Relaxed structures: Pnma CaZrO3(010) on Fm-3m LiF(100)

1 cell of CaZrO3(010) on 4 of LiF(100), with [100] along [011]; the film is strained by +0.7% and −2.7% in the plane and +0.7% along its normal. The learned potential PET-MAD placed the film on the substrate, for up to three pairs of terminations. DFT then relaxed up to 6 Å on each side of the interface, with the rest of the substrate held and the rest of the film rigid, and the same atoms of each slab alone.

The interface (10 Ca, 36 F, 36 Li, 30 O and 10 Zr atoms), relaxed in r2SCAN+rVV10:
122
Lattice="5.6093 0 0 0 5.6093 0 0 0 50.4" pbc="T T F"
F 1.407 1.402 6.941
F 4.212 1.402 6.941
F 1.407 4.207 6.941
F 4.212 4.207 6.941
Li 0.002 2.803 7.024
Li 2.806 2.803 7.024
Li 0.002 5.607 7.024
Li 2.806 5.607 7.024
F 0.003 0 8.968
F 2.807 0 8.968
Li 1.407 1.404 8.957
Li 4.211 1.404 8.957
F 0.003 2.804 8.968
F 2.807 2.804 8.968
Li 1.407 4.209 8.957
Li 4.211 4.209 8.957
Li 0 0 10.957
Li 2.805 0 10.957
F 1.402 1.402 10.957
F 4.207 1.402 10.957
Li 0 2.805 10.957
Li 2.805 2.805 10.957
F 1.402 4.207 10.957
F 4.207 4.207 10.957
F 0 0 12.94
F 2.805 0 12.94
Li 1.402 1.402 12.94
Li 4.207 1.402 12.94
F 0 2.805 12.94
F 2.805 2.805 12.94
Li 1.402 4.207 12.94
Li 4.207 4.207 12.94
Li 0 0 14.923
Li 2.805 0 14.923
F 1.402 1.402 14.923
F 4.207 1.402 14.923
Li 0 2.805 14.923
Li 2.805 2.805 14.923
F 1.402 4.207 14.923
F 4.207 4.207 14.923
F 0 0 16.906
F 2.805 0 16.906
Li 1.402 1.402 16.906
Li 4.207 1.402 16.906
F 0 2.805 16.906
F 2.805 2.805 16.906
Li 1.402 4.207 16.906
Li 4.207 4.207 16.906
Li 2.805 0.002 18.899
F 1.403 1.406 18.896
F 4.211 1.405 18.897
Li 0.001 2.807 18.896
Li 2.806 2.803 18.896
F 1.406 4.205 18.897
F 4.207 4.205 18.896
Li 0.001 5.608 18.899
F 2.81 0.006 20.886
Li 1.398 1.427 20.917
Li 4.219 1.423 20.853
F 0.003 2.814 20.907
F 2.808 2.798 20.907
Li 1.413 4.189 20.851
Li 4.202 4.185 20.917
F 0.006 5.606 20.886
Li 2.83 0.006 22.831
F 1.387 1.38 22.793
F 4.192 4.233 22.792
Li 0.026 5.606 22.831
F 4.253 1.31 23.142
Li 2.777 2.734 23.081
Li 5.582 2.879 23.081
F 1.449 4.304 23.142
O 2.611 2.505 25.041
O 5.415 3.109 25.041
Zr 4.341 1.489 25.469
Zr 1.537 4.125 25.47
O 0.272 0.185 25.832
O 3.077 5.429 25.83
Ca 1.754 1.297 27.3
Ca 4.56 4.317 27.298
O 4.114 2.018 27.41
O 1.31 3.597 27.41
O 0.421 0.302 28.939
O 3.225 5.313 28.933
Zr 4.322 1.402 29.426
Zr 1.519 4.212 29.426
O 2.656 2.529 29.903
O 5.462 3.084 29.902
O 4.551 0.813 31.424
Ca 1.261 1.461 31.422
Ca 4.07 4.152 31.421
O 1.761 4.804 31.424
O 2.625 2.509 32.986
O 5.432 3.116 32.979
Zr 4.329 1.413 33.437
Zr 1.523 4.216 33.436
O 0.42 0.313 33.891
O 3.219 5.323 33.899
Ca 1.789 1.361 35.449
Ca 4.587 4.283 35.45
O 4.109 2.013 35.452
O 1.289 3.629 35.451
O 0.423 0.313 37.012
O 3.223 5.32 37.007
Zr 4.33 1.412 37.464
Zr 1.525 4.215 37.464
O 2.63 2.512 37.92
O 5.436 3.114 37.927
O 4.556 0.829 39.461
Ca 1.265 1.446 39.465
Ca 4.071 4.18 39.467
O 1.753 4.798 39.461
O 2.55 2.451 41.117
O 5.354 3.176 41.119
Zr 4.334 1.383 41.511
Zr 1.531 4.244 41.51
O 0.49 0.392 41.892
O 3.295 5.234 41.89
Ca 1.809 1.591 43.312
Ca 4.615 4.036 43.308
O 4.057 1.899 43.479
O 1.254 3.728 43.479

The strained slab of Pnma CaZrO3(010) alone (10 Ca, 30 O and 10 Zr atoms), relaxed in r2SCAN+rVV10:
50
Lattice="5.6093 0 0 0 5.6093 0 0 0 32" pbc="T T F"
O 2.589 2.454 6.77
O 5.393 3.165 6.772
Zr 4.359 1.534 7.222
Zr 1.554 4.084 7.222
O 0.28 0.198 7.584
O 3.084 5.422 7.582
Ca 1.775 1.262 9.019
Ca 4.58 4.356 9.016
O 4.139 2.035 9.142
O 1.335 3.584 9.142
O 0.426 0.289 10.673
O 3.23 5.33 10.666
Zr 4.34 1.407 11.164
Zr 1.537 4.211 11.165
O 2.683 2.54 11.648
O 5.489 3.078 11.648
O 4.57 0.814 13.159
Ca 1.28 1.462 13.157
Ca 4.089 4.154 13.156
O 1.78 4.806 13.159
O 2.644 2.511 14.721
O 5.451 3.117 14.714
Zr 4.348 1.414 15.172
Zr 1.543 4.218 15.172
O 0.439 0.314 15.626
O 3.238 5.325 15.634
Ca 1.808 1.362 17.184
O 4.128 2.014 17.187
O 1.308 3.631 17.186
Ca 4.606 4.285 17.185
O 0.442 0.315 18.747
O 3.243 5.321 18.742
Zr 4.349 1.414 19.199
Zr 1.544 4.217 19.199
O 2.649 2.514 19.655
O 5.455 3.115 19.662
O 4.575 0.831 21.196
Ca 1.284 1.448 21.201
Ca 4.09 4.182 21.202
O 1.773 4.799 21.196
O 2.57 2.452 22.852
O 5.374 3.177 22.855
Zr 4.354 1.384 23.246
Zr 1.55 4.245 23.245
O 0.51 0.394 23.627
O 3.314 5.236 23.625
Ca 1.829 1.592 25.047
Ca 4.634 4.038 25.044
O 4.076 1.901 25.214
O 1.273 3.73 25.214

The interface (10 Ca, 36 F, 36 Li, 30 O and 10 Zr atoms), relaxed in r2SCAN+rVV10:
122
Lattice="5.6093 0 0 0 5.6093 0 0 0 50.4" pbc="T T F"
F 1.407 1.402 6.694
F 4.212 1.402 6.694
F 1.407 4.207 6.694
F 4.212 4.207 6.694
Li 0.002 2.803 6.776
Li 2.806 2.803 6.776
Li 0.002 5.607 6.776
Li 2.806 5.607 6.776
F 0.003 0 8.72
F 2.807 0 8.72
Li 1.407 1.404 8.709
Li 4.211 1.404 8.709
F 0.003 2.804 8.72
F 2.807 2.804 8.72
Li 1.407 4.209 8.709
Li 4.211 4.209 8.709
Li 0 0 10.709
Li 2.805 0 10.709
F 1.402 1.402 10.709
F 4.207 1.402 10.709
Li 0 2.805 10.709
Li 2.805 2.805 10.709
F 1.402 4.207 10.709
F 4.207 4.207 10.709
F 0 0 12.692
F 2.805 0 12.692
Li 1.402 1.402 12.692
Li 4.207 1.402 12.692
F 0 2.805 12.692
F 2.805 2.805 12.692
Li 1.402 4.207 12.692
Li 4.207 4.207 12.692
Li 0 0 14.675
Li 2.805 0 14.675
F 1.402 1.402 14.675
F 4.207 1.402 14.675
Li 0 2.805 14.675
Li 2.805 2.805 14.675
F 1.402 4.207 14.675
F 4.207 4.207 14.675
F 0 0 16.659
F 2.805 0 16.659
Li 1.402 1.402 16.659
Li 4.207 1.402 16.659
F 0 2.805 16.659
F 2.805 2.805 16.659
Li 1.402 4.207 16.659
Li 4.207 4.207 16.659
Li 2.803 0.008 18.637
Li 5.608 2.798 18.637
F 1.396 4.211 18.637
F 4.201 4.205 18.637
Li 5.598 0.005 18.66
F 1.397 1.398 18.66
F 4.202 1.408 18.659
Li 2.794 2.8 18.66
F 2.777 2.845 20.617
Li 1.387 4.209 20.589
Li 4.191 4.207 20.59
F 5.582 5.572 20.618
Li 1.399 1.365 20.69
Li 4.205 1.442 20.69
F 0.005 2.829 20.674
F 2.809 5.588 20.674
Li 2.91 0.28 22.511
Li 0.104 2.532 22.512
F 1.36 1.2 22.676
F 4.164 1.612 22.675
F 0.978 3.849 23.393
F 3.783 4.572 23.392
Li 2.878 2.857 23.523
Li 0.076 5.564 23.523
O 5.574 0.559 25.306
O 2.771 2.256 25.306
Ca 3.319 0.068 25.446
Ca 0.515 2.746 25.447
O 4.728 3.894 26.841
O 1.923 4.53 26.84
Zr 0.223 0.006 27.272
Zr 3.029 2.809 27.271
O 4.059 1.054 27.707
O 1.254 1.762 27.705
Ca 2.756 0.047 29.33
Ca 5.562 2.769 29.326
O 3.248 3.395 29.311
O 0.441 5.03 29.312
O 4.121 1.104 30.867
O 1.319 1.711 30.86
Zr 0.216 0.008 31.319
Zr 3.02 2.812 31.318
O 4.715 3.918 31.781
O 1.917 4.517 31.773
O 5.605 0.608 33.333
O 2.786 2.224 33.333
Ca 0.474 2.879 33.331
Ca 3.285 5.565 33.331
O 4.72 3.915 34.889
O 1.919 4.518 34.894
Zr 0.217 0.008 35.346
Zr 3.021 2.811 35.346
O 4.126 1.107 35.802
O 1.323 1.709 35.808
Ca 2.758 0.056 37.36
Ca 5.566 2.748 37.358
O 3.257 3.4 37.361
O 0.438 5.017 37.361
O 4.121 1.104 38.923
O 1.319 1.711 38.916
Zr 0.203 0.002 39.363
Zr 3.01 2.812 39.363
O 1.905 4.509 39.846
O 4.707 3.919 39.854
O 0 0.626 41.382
O 2.803 2.192 41.381
Ca 0.447 2.941 41.494
Ca 3.252 5.486 41.492
O 4.571 4.007 42.948
O 1.765 4.416 42.944
Zr 0.226 0.13 43.303
Zr 3.029 2.686 43.303
O 4.056 1.044 43.735
O 1.252 1.77 43.741

The strained slab of Pnma CaZrO3(010) alone (10 Ca, 30 O and 10 Zr atoms), relaxed in r2SCAN+rVV10:
50
Lattice="5.6093 0 0 0 5.6093 0 0 0 32" pbc="T T F"
O 5.515 0.501 6.783
O 2.711 2.319 6.782
Ca 3.271 0.181 6.947
Ca 0.467 2.638 6.948
O 4.753 3.83 8.364
O 1.947 4.597 8.361
Zr 2.988 2.841 8.748
Zr 0.182 5.588 8.748
O 4.012 1.051 9.147
O 1.208 1.768 9.146
Ca 2.715 0.055 10.793
Ca 5.521 2.767 10.788
O 3.203 3.395 10.791
O 0.396 5.035 10.791
O 4.079 1.107 12.345
O 1.277 1.713 12.338
Zr 0.174 0.01 12.796
Zr 2.978 2.814 12.796
O 1.874 4.52 13.25
O 4.673 3.921 13.258
O 5.563 0.611 14.811
O 2.743 2.227 14.81
Ca 0.432 2.881 14.809
Ca 3.243 5.568 14.808
O 4.678 3.917 16.366
O 1.877 4.52 16.371
Zr 0.175 0.01 16.823
Zr 2.979 2.813 16.823
O 4.084 1.11 17.279
O 1.281 1.711 17.286
Ca 2.715 0.058 18.837
Ca 5.524 2.75 18.836
O 3.215 3.402 18.838
O 0.395 5.02 18.838
O 4.079 1.107 20.401
O 1.277 1.713 20.394
Zr 0.161 0.005 20.84
Zr 2.968 2.814 20.84
O 4.665 3.922 21.332
O 1.863 4.511 21.323
O 5.567 0.628 22.859
O 2.76 2.194 22.859
Ca 0.405 2.944 22.971
Ca 3.21 5.488 22.97
O 4.529 4.009 24.425
O 1.723 4.418 24.421
Zr 0.183 0.132 24.781
Zr 2.987 2.688 24.78
O 4.014 1.046 25.212
O 1.21 1.772 25.219
